Relaxed structures: Fm-3m PtIn2(111) on F-43m ZnS(111)B

3 cells of PtIn2(111) on 4 of ZnS(111)B, with [11-2] along [10-1]; the film is strained by −2.9% and −2.9% in the plane and +4.0% along its normal. The learned potential PET-MAD placed the film on the substrate, for up to three pairs of terminations. DFT then relaxed up to 6 Å on each side of the interface, with the rest of the substrate held and the rest of the film rigid, and the same atoms of each slab alone.

The interface (24 In, 12 Pt, 32 S and 32 Zn atoms), relaxed in r2SCAN+rVV10:
100
Lattice="7.595 0 0 3.7975 6.5775 0 0 0 51.2" pbc="T T F"
Zn 5.695 1.235 6.62
Zn 3.918 4.321 6.618
Zn 7.482 4.325 6.62
S 3.657 2.116 6.718
S 7.733 2.116 6.719
S 5.697 5.645 6.722
S 9.497 5.485 6.763
Zn 3.785 2.186 9.039
Zn 7.609 2.187 9.04
Zn 5.697 5.496 9.042
Zn 9.496 5.483 9.14
S 0.006 0.004 9.868
S 3.794 0.004 9.868
S 1.9 3.284 9.868
S 5.697 3.288 9.852
Zn 0 0 12.186
Zn 3.798 0 12.186
Zn 1.899 3.289 12.186
Zn 5.696 3.289 12.186
S 1.899 1.096 12.961
S 5.696 1.096 12.961
S 3.798 4.385 12.961
S 7.595 4.385 12.961
Zn 1.899 1.096 15.287
Zn 5.696 1.096 15.287
Zn 3.798 4.385 15.287
Zn 7.595 4.385 15.287
S 3.798 2.192 16.062
S 7.595 2.192 16.062
S 5.696 5.481 16.062
S 9.494 5.481 16.062
Zn 3.798 2.192 18.387
Zn 7.595 2.192 18.387
Zn 5.696 5.481 18.387
Zn 9.494 5.481 18.387
S 0 0 19.162
S 3.798 0 19.162
S 1.899 3.289 19.162
S 5.696 3.289 19.162
Zn 0 0 21.488
Zn 3.798 0 21.488
Zn 1.899 3.289 21.488
Zn 5.696 3.289 21.488
S 1.899 1.096 22.263
S 5.696 1.096 22.263
S 3.798 4.385 22.263
S 7.595 4.385 22.263
Zn 1.897 1.096 24.578
Zn 5.669 1.09 24.59
Zn 3.804 4.411 24.59
Zn 7.611 4.366 24.591
S 3.775 2.216 25.351
S 7.583 2.163 25.352
S 5.725 5.488 25.352
S 9.492 5.481 25.382
Zn 7.58 2.112 27.672
Zn 3.728 2.244 27.672
Zn 5.769 5.516 27.673
Zn 9.491 5.482 27.718
S 5.692 3.291 28.374
S 3.845 0.09 28.502
S 9.389 3.289 28.502
S 3.845 6.492 28.505
Zn 5.695 3.291 30.687
In 4.305 0.874 31.027
In 8.483 3.293 31.026
In 4.299 5.701 31.025
Pt 6.872 1.251 32.121
Pt 3.338 3.297 32.125
Pt 6.869 5.334 32.125
In 1.895 1.106 33.08
In 9.486 5.488 33.084
In 5.694 3.292 33.429
In 6.982 1.059 34.945
In 3.126 3.283 34.943
In 6.984 5.512 34.943
Pt 1.899 1.093 35.952
Pt 9.495 5.478 35.953
Pt 5.698 3.284 36.069
In 4.429 1.096 36.987
In 8.227 3.289 36.987
In 4.429 5.481 36.987
In 1.897 1.097 38.786
In 5.695 3.289 38.786
In 9.492 5.482 38.786
Pt 4.43 1.097 39.803
Pt 8.228 3.289 39.803
Pt 4.43 5.482 39.803
In 6.964 1.098 40.816
In 3.167 3.291 40.816
In 6.964 5.483 40.816
In 4.432 1.097 42.589
In 8.229 3.289 42.589
In 4.432 5.482 42.589
Pt 6.966 1.097 43.636
Pt 3.168 3.289 43.636
Pt 6.966 5.482 43.636
In 1.903 1.096 44.572
In 5.701 3.289 44.572
In 9.498 5.481 44.572

The strained slab of Fm-3m PtIn2(111) alone (24 In and 12 Pt atoms), relaxed in r2SCAN+rVV10:
36
Lattice="7.595 0 0 3.7975 6.5775 0 0 0 26.88" pbc="T T F"
In 4.425 1.105 6.739
In 8.222 3.297 6.739
In 4.425 5.49 6.739
Pt 6.953 1.111 7.759
Pt 3.155 3.303 7.759
Pt 6.953 5.496 7.759
In 1.889 1.111 8.758
In 5.687 3.304 8.758
In 9.484 5.496 8.758
In 6.959 1.1 10.539
In 3.162 3.292 10.539
In 6.959 5.485 10.539
Pt 1.896 1.1 11.555
Pt 5.693 3.292 11.555
Pt 9.491 5.485 11.555
In 4.426 1.102 12.54
In 8.224 3.294 12.54
In 4.426 5.487 12.54
In 1.894 1.102 14.338
In 5.691 3.295 14.338
In 9.489 5.487 14.338
Pt 4.427 1.103 15.356
Pt 8.225 3.295 15.356
Pt 4.427 5.487 15.356
In 6.961 1.104 16.368
In 3.164 3.296 16.368
In 6.961 5.489 16.368
In 4.428 1.102 18.142
In 8.226 3.295 18.142
In 4.428 5.487 18.142
Pt 6.963 1.102 19.189
Pt 3.165 3.295 19.189
Pt 6.963 5.487 19.189
In 1.9 1.102 20.125
In 5.698 3.294 20.125
In 9.495 5.487 20.125

The interface (24 In, 12 Pt, 32 S and 32 Zn atoms), relaxed in r2SCAN+rVV10:
100
Lattice="7.595 0 0 3.7975 6.5775 0 0 0 53.76" pbc="T T F"
S 5.033 0.703 6.949
Zn 3.96 1.877 8.543
Zn 9.3 5.765 8.551
Zn 7.683 2.244 9.25
S 2.047 3.372 9.305
Zn 5.662 5.463 9.517
S 7.522 0.006 9.647
S 5.664 3.227 9.643
S 7.532 6.544 9.917
Zn 1.961 3.324 11.733
Zn 7.583 0.013 11.996
Zn 5.701 3.275 11.995
Zn 7.558 6.557 12.173
S 1.864 1.172 12.744
S 7.644 4.317 12.743
S 3.797 4.386 12.723
S 5.692 1.096 12.783
Zn 1.899 1.096 15.074
Zn 5.696 1.096 15.074
Zn 3.798 4.385 15.074
Zn 7.595 4.385 15.074
S 3.798 2.192 15.849
S 7.595 2.192 15.849
S 5.696 5.481 15.849
S 9.494 5.481 15.849
Zn 3.798 2.192 18.175
Zn 7.595 2.192 18.175
Zn 5.696 5.481 18.175
Zn 9.494 5.481 18.175
S 0 0 18.95
S 3.798 0 18.95
S 1.899 3.289 18.95
S 5.696 3.289 18.95
Zn 0 0 21.276
Zn 3.798 0 21.276
Zn 1.899 3.289 21.276
Zn 5.696 3.289 21.276
S 1.899 1.096 22.051
S 5.696 1.096 22.051
S 3.798 4.385 22.051
S 7.595 4.385 22.051
Zn 1.899 1.096 24.376
Zn 5.696 1.096 24.376
Zn 3.798 4.385 24.376
Zn 7.595 4.385 24.376
S 3.798 2.192 25.151
S 7.595 2.192 25.151
S 5.696 5.481 25.151
S 9.494 5.481 25.151
Zn 3.772 2.166 27.469
Zn 7.627 2.26 27.464
Zn 9.445 5.429 27.498
Zn 5.73 5.491 27.48
S 7.583 0.034 28.132
S 5.684 3.287 28.182
S 3.788 0.011 28.345
S 1.925 3.248 28.344
Zn 11.008 6.478 30.332
Zn 5.803 3.375 30.476
Zn 3.648 0.211 30.731
Zn 2.079 3.018 30.777
S 7.73 4.381 31.209
S 3.885 4.488 31.25
S 5.753 1.222 31.445
In 2.822 1.284 33.141
In 7.093 3.609 33.591
In 3.307 5.491 33.625
Pt 5.696 1.254 33.931
Pt 1.965 3.398 34.603
Pt 5.778 5.717 34.599
In 8.14 1.271 35.411
In 4.55 3.324 35.372
In 8.341 5.773 35.385
In 5.741 1.259 37.179
In 9.539 3.472 37.287
In 5.744 5.639 37.279
Pt 8.254 1.265 38.2
Pt 4.49 3.429 38.191
Pt 8.282 5.679 38.205
In 3.208 1.269 39.233
In 7.005 3.462 39.233
In 10.803 5.654 39.233
In 8.271 1.27 41.032
In 4.473 3.462 41.032
In 8.271 5.655 41.032
Pt 3.209 1.27 42.05
Pt 7.006 3.463 42.05
Pt 10.804 5.655 42.05
In 5.743 1.272 43.062
In 9.54 3.464 43.062
In 5.743 5.657 43.062
In 3.21 1.27 44.836
In 7.008 3.462 44.836
In 10.805 5.655 44.836
Pt 5.744 1.27 45.882
Pt 9.542 3.462 45.882
Pt 5.744 5.655 45.882
In 8.277 1.27 46.819
In 4.479 3.462 46.819
In 8.277 5.655 46.819
